Orthorhombic Fr2Ni3S4 from first principles

The starting structure is a guess, made by putting other elements into another crystal's structure, with its cell estimated from like compounds, by learned potentials and a fit to DFT's volumes.

How was it computed?
Our DFT code relaxed the cell in r2SCAN, with our DFT code's soft PAW datasets, plane waves to 500 eV, Gaussian smearing of 0.02 eV. That geometry also served for the hybrid HSE06 (our DFT code) and the hybrid HISS (our DFT code). A copy was also relaxed with PBEsol (our DFT code).

Computing times, on virtual CPUs of a shared AMD EPYC server
Method | k-points | One run
r2SCAN (our DFT code) | 5×5×5 | 68 s on 1 CPU
r2SCAN (VASP) | 5×5×5 | not given
PBEsol (our DFT code) | 5×5×5 | 44 s on 1 CPU
r2SCAN+rVV10 (our DFT code) | 5×5×5 | 56 s on 1 CPU
HSE06 (our DFT code) | 3×3×3 | 60 s on 2 CPUs
HISS (our DFT code) | 3×3×3 | 55 s on 2 CPUs
One run is the wall time to compute the 9-atom cell from scratch, at fixed geometry with those k-points, plus any analysis of its bands, orbitals and charges, which differs between methods.

The properties listed below are for a state with no moment on Ni. The formation energy's elemental references include the S8 molecule. HISS is a doubly range-separated hybrid on PBE, with exact exchange only at middle range.

What does the calculation predict?
Property | Method and value
Band gap (eV) | r2SCAN gives 1.14, HSE06 gives 2.40, PBEsol gives 0.84, HISS gives 2.93
Formation energy (eV/atom) | r2SCAN gives −0.882, PBEsol gives −0.767
Volume per atom (Å³) | r2SCAN gives 25.77, PBEsol gives 24.57
Highest TO phonon at Γ (cm⁻¹) | PBEsol gives 377

In r2SCAN the gap is indirect; the valence edge is mainly Ni d and S p; the conduction edge is mainly Ni d and S p.

What is known of its stability?
At 0 K, PBEsol finds almost no stiffness against one strain.

Where are the atoms?
The crystal is orthorhombic (Fmmm). Its primitive cell in fractional coordinates:
a, b, c = 9.235, 8.281, 5.86 Å; α, β, γ = 79.54°, 61.86°, 38.61°
S 0.2587 0.9239 0.0761
S 0.7413 0.0761 0.9239
S 0.9239 0.2587 0.7413
S 0.0761 0.7413 0.2587
Ni 0 0 0
Ni 0 0 0.5
Ni 0.5 0.5 0
Fr 0.3388 0.3388 0.6612
Fr 0.6612 0.6612 0.3388